Relaxed crystal structures

Ba3Co10O17 (R-3m), relaxed in r2SCAN:
{"group": "R-3m", "cell": {"a": 5.671, "c": 35.748}, "sites": [["Ba", "3a", 0, 0, 0], ["Ba", "6c", 0, 0, 0.4017], ["Co", "3b", 0, 0, 0.5], ["Co", "6c", 0, 0, 0.0878], ["Co", "6c", 0, 0, 0.2316], ["Co", "6c", 0, 0, 0.3068], ["Co", "9d", 0.5, 0, 0.5], ["O", "6c", 0, 0, 0.14], ["O", "9e", 0.5, 0, 0], ["O", "18h", 0.1532, 0.8468, 0.1968], ["O", "18h", 0.1539, 0.8461, 0.7357]]}

Ba3Cr2O8 (R-3m), relaxed in r2SCAN:
{"group": "R-3m", "cell": {"a": 5.745, "c": 21.393}, "sites": [["Ba", "3a", 0, 0, 0], ["Ba", "6c", 0, 0, 0.206], ["Cr", "6c", 0, 0, 0.407], ["O", "6c", 0, 0, 0.3285], ["O", "18h", 0.1608, 0.8392, 0.5657]]}

Ba2FeO4 (P21/c), relaxed in r2SCAN:
{"group": "P2_1/c", "cell": {"a": 6.118, "b": 7.665, "c": 11.464, "beta": 118.46}, "sites": [["Ba", "4e", 0.027, 0.0064, 0.304], ["Ba", "4e", 0.3235, 0.6529, 0.5795], ["Fe", "4e", 0.3408, 0.2222, 0.5835], ["O", "4e", 0.1285, 0.1884, 0.1319], ["O", "4e", 0.2403, 0.1638, 0.9292], ["O", "4e", 0.3162, 0.504, 0.1048], ["O", "4e", 0.334, 0.7416, 0.3404]]}

Ba3Co8Rh2O17 (R-3m), relaxed in r2SCAN:
{"group": "R-3m", "cell": {"a": 5.698, "c": 36.317}, "sites": [["Ba", "3a", 0, 0, 0], ["Ba", "6c", 0, 0, 0.3992], ["Co", "3b", 0, 0, 0.5], ["Co", "6c", 0, 0, 0.0883], ["Co", "6c", 0, 0, 0.2292], ["Rh", "6c", 0, 0, 0.3016], ["Co", "9d", 0.5, 0, 0.5], ["O", "6c", 0, 0, 0.1402], ["O", "9e", 0.5, 0, 0], ["O", "18h", 0.1528, 0.8472, 0.1961], ["O", "18h", 0.1511, 0.8489, 0.737]]}
